Relaxed structures: Nb4GaC3

In Nb4GaC3, every Ga atom was replaced by Si, Ge or Sn. Each began in the structure of Nb4GaC3, and the atoms and the lattice relaxed within its symmetry.

Nb4SiC3 (P63/mmc), relaxed in r2SCAN (VASP):
{"group": "P6_3/mmc", "cell": {"a": 3.189, "c": 22.84}, "sites": [["C", "2a", 0, 0, 0], ["C", "4f", "1/3", "2/3", 0.6135], ["Nb", "4e", 0, 0, 0.1652], ["Nb", "4f", "1/3", "2/3", 0.0579], ["Si", "2c", "1/3", "2/3", 0.25]]}

Nb4GeC3 (P63/mmc), relaxed in r2SCAN (VASP):
{"group": "P6_3/mmc", "cell": {"a": 3.182, "c": 23.366}, "sites": [["C", "2a", 0, 0, 0], ["C", "4f", "1/3", "2/3", 0.6113], ["Ge", "2c", "1/3", "2/3", 0.25], ["Nb", "4e", 0, 0, 0.1608], ["Nb", "4f", "1/3", "2/3", 0.0568]]}

Nb4SnC3 (P63/mmc), relaxed in PBEsol (VASP):
{"group": "P6_3/mmc", "cell": {"a": 3.163, "c": 24.418}, "sites": [["C", "2a", 0, 0, 0], ["C", "4f", "1/3", "2/3", 0.6059], ["Nb", "4e", 0, 0, 0.1528], ["Nb", "4f", "1/3", "2/3", 0.0539], ["Sn", "2c", "1/3", "2/3", 0.25]]}

Nb4SiC3 (P63/mmc), held on the lattice of Nb4GaC3, relaxed in r2SCAN (VASP):
{"group": "P6_3/mmc", "cell": {"a": 3.153, "c": 23.927}, "sites": [["C", "2a", 0, 0, 0], ["C", "4f", "1/3", "2/3", 0.6115], ["Nb", "4e", 0, 0, 0.1616], ["Nb", "4f", "1/3", "2/3", 0.0566], ["Si", "2c", "1/3", "2/3", 0.25]]}

Nb4SiC3 (P63/mmc), held on the lattice of Nb4GaC3, relaxed in PBEsol (VASP):
{"group": "P6_3/mmc", "cell": {"a": 3.129, "c": 23.797}, "sites": [["C", "2a", 0, 0, 0], ["C", "4f", "1/3", "2/3", 0.6112], ["Nb", "4e", 0, 0, 0.1612], ["Nb", "4f", "1/3", "2/3", 0.0564], ["Si", "2c", "1/3", "2/3", 0.25]]}
